Relaxed surfaces of SrUO3 (Pnma)

Miller indices refer to the conventional cell with roughly a = 6.2 Å, b = 8.6 Å, c = 6.1 Å. A slab's termination, or an adsorbate's site, needn't be the most stable one. Unless it was free, the lattice is the bulk crystal's, which may come from another functional.

A (010) slab (24 O, 8 Sr and 8 U atoms, net moment 15.4 μB), relaxed in r2SCAN with the first 20 atoms held:
40
Lattice="6.0049 0 0 0 6.2276 0 0 0 30.9647" pbc="T T F"
O 0.657 0.314 12.01
Sr 5.93 2.809 12.01
O 2.345 3.428 12.01
Sr 3.077 5.923 12.01
O 4.231 1.228 13.663
O 4.776 4.341 13.663
U 0 0 14.159
U 3.002 3.114 14.159
O 1.229 1.886 14.655
O 1.774 5 14.655
Sr 2.928 0.304 16.309
O 3.66 2.8 16.309
Sr 0.075 3.418 16.309
O 5.348 5.914 16.309
O 1.229 1.886 17.963
O 1.774 5 17.963
U 0 0 18.459
U 3.002 3.114 18.459
O 4.231 1.228 18.955
O 4.776 4.341 18.955
Sr 3.091 0.382 7.869
O 3.647 2.772 7.893
Sr 5.917 3.495 7.869
O 5.361 5.885 7.893
O 1.169 1.901 9.322
O 1.833 5.015 9.322
U 0.015 0.008 9.86
U 2.987 3.122 9.86
O 4.138 1.156 10.319
O 4.87 4.27 10.319
O 0.599 0.221 20.638
O 2.404 3.335 20.638
Sr 5.925 2.878 20.722
Sr 3.083 5.992 20.722
O 4.35 1.422 22.256
O 4.657 4.536 22.256
U 0.052 0.024 22.718
U 2.95 3.137 22.718
O 1.247 1.849 22.922
O 1.755 4.963 22.922

A (100) slab (24 O, 8 Sr and 8 U atoms, net moment 16 μB), relaxed in r2SCAN:
40
Lattice="6.0049 0 0 0 8.5993 0 0 0 27.2167" pbc="T T F"
O 1.915 4.441 8.174
O 1.915 8.457 8.174
Sr 2.926 2.15 8.63
O 5.455 6.449 8.797
Sr 3.032 6.449 9.044
U 0.095 4.321 9.066
U 0.095 8.577 9.066
O 0.558 2.15 9.305
O 4.249 0.48 10.155
O 4.249 3.82 10.155
O 1.064 4.699 10.975
O 1.064 8.2 10.975
O 3.585 6.449 11.739
Sr 5.92 2.15 11.799
U 2.992 4.301 12.032
U 2.992 8.598 12.032
O 2.369 2.15 12.305
Sr 0.005 6.449 12.386
O 4.777 0.436 13.286
O 4.777 3.863 13.286
O 1.774 4.736 13.931
O 1.774 8.163 13.931
Sr 3.008 2.15 14.83
O 5.372 6.449 14.912
U 5.995 0.001 15.185
U 5.995 4.298 15.185
Sr 2.918 6.449 15.418
O 0.582 2.15 15.478
O 4.066 0.399 16.241
O 4.066 3.901 16.241
O 1.247 4.779 17.062
O 1.247 8.119 17.062
O 3.561 6.449 17.912
U 3.098 0.022 18.151
Sr 0.03 2.15 18.172
U 3.098 4.278 18.151
O 2.453 2.15 18.42
Sr 5.928 6.449 18.586
O 4.917 0.142 19.043
O 4.917 4.158 19.043

A (101) slab (36 O, 12 Sr and 12 U atoms, net moment 24 μB), relaxed in r2SCAN with the first 20 atoms held:
60
Lattice="8.5993 0 0 0 8.6511 0 0 0 27.183" pbc="T T F"
O 2.15 3.623 12.033
O 4.796 1.738 12.299
O 8.103 1.738 12.299
O 6.449 7.497 12.469
U 0 3.853 12.724
U 4.3 3.853 12.724
U 0 8.179 12.724
U 4.3 8.179 12.724
O 2.15 0.21 12.979
O 0.496 5.968 13.148
O 3.804 5.968 13.148
O 6.449 4.083 13.415
Sr 6.449 1.779 14.62
Sr 6.449 6.209 14.728
O 0.496 3.349 14.917
O 3.804 3.349 14.917
O 4.796 8.526 14.853
O 8.103 8.526 14.853
Sr 2.15 5.666 15.043
Sr 2.15 1.445 15.15
O 2.15 8.197 8.165
O 6.449 3.597 8.274
O 4.569 6.1 8.32
O 8.33 6.1 8.32
U 4.309 3.936 8.447
U 8.59 3.936 8.447
U 0.027 8.245 8.466
U 4.272 8.245 8.466
O 0.148 1.762 8.949
O 4.152 1.762 8.949
O 2.15 4.113 8.877
O 6.449 8.412 8.975
Sr 6.449 6.146 10.25
Sr 6.449 1.942 10.344
O 4.751 4.289 10.525
O 8.148 4.289 10.525
Sr 2.15 1.602 10.566
O 0.455 7.851 10.565
O 3.845 7.851 10.565
Sr 2.15 5.898 10.669
O 2.15 7.793 16.347
O 4.845 5.959 16.617
O 8.054 5.959 16.617
O 6.449 2.981 16.755
U 0.006 3.716 17.034
U 4.294 3.716 17.034
U 4.322 8.043 17.039
U 8.577 8.043 17.039
O 2.15 4.451 17.299
O 0.527 1.459 17.489
O 3.772 1.459 17.489
O 6.449 8.362 17.776
Sr 6.449 5.953 18.876
Sr 6.449 2.038 19.026
O 4.852 4.067 19.006
O 8.046 4.067 19.006
O 0.58 7.529 18.989
O 3.719 7.529 18.989
Sr 2.15 0.83 19.301
Sr 2.15 5.706 19.337

A (001) slab (24 O, 8 Sr and 8 U atoms, net moment 16 μB), relaxed in r2SCAN:
40
Lattice="6.2276 0 0 0 8.5993 0 0 0 26.885" pbc="T T F"
O 4.238 4.502 8.278
O 4.238 8.397 8.278
Sr 3.269 2.15 8.647
O 5.841 2.15 8.709
Sr 2.928 6.449 8.845
U 6.106 0.023 9.088
U 6.106 4.277 9.088
O 0.341 6.449 9.436
O 1.803 0.504 10.096
O 1.803 3.795 10.096
O 5.182 0.282 11.014
O 5.182 4.017 11.014
O 3.401 6.449 11.302
Sr 0.371 2.15 11.89
U 3.135 4.307 11.929
U 3.135 8.592 11.929
Sr 5.96 6.449 12.022
O 2.883 2.15 12.542
O 1.299 4.792 13.132
O 1.299 8.107 13.132
O 4.413 4.792 13.753
O 4.413 8.107 13.753
O 5.997 2.15 14.343
Sr 2.846 6.449 14.863
Sr 3.485 2.15 14.995
U 0.022 4.307 14.956
U 0.022 8.592 14.956
O 0.288 6.449 15.583
O 2.068 0.282 15.871
O 2.068 4.017 15.871
O 4.917 0.504 16.789
O 4.917 3.795 16.789
O 3.455 6.449 17.449
U 2.992 0.023 17.797
U 2.992 4.277 17.797
Sr 6.042 6.449 18.04
Sr 0.155 2.15 18.238
O 2.727 2.15 18.176
O 1.125 4.502 18.607
O 1.125 8.397 18.607
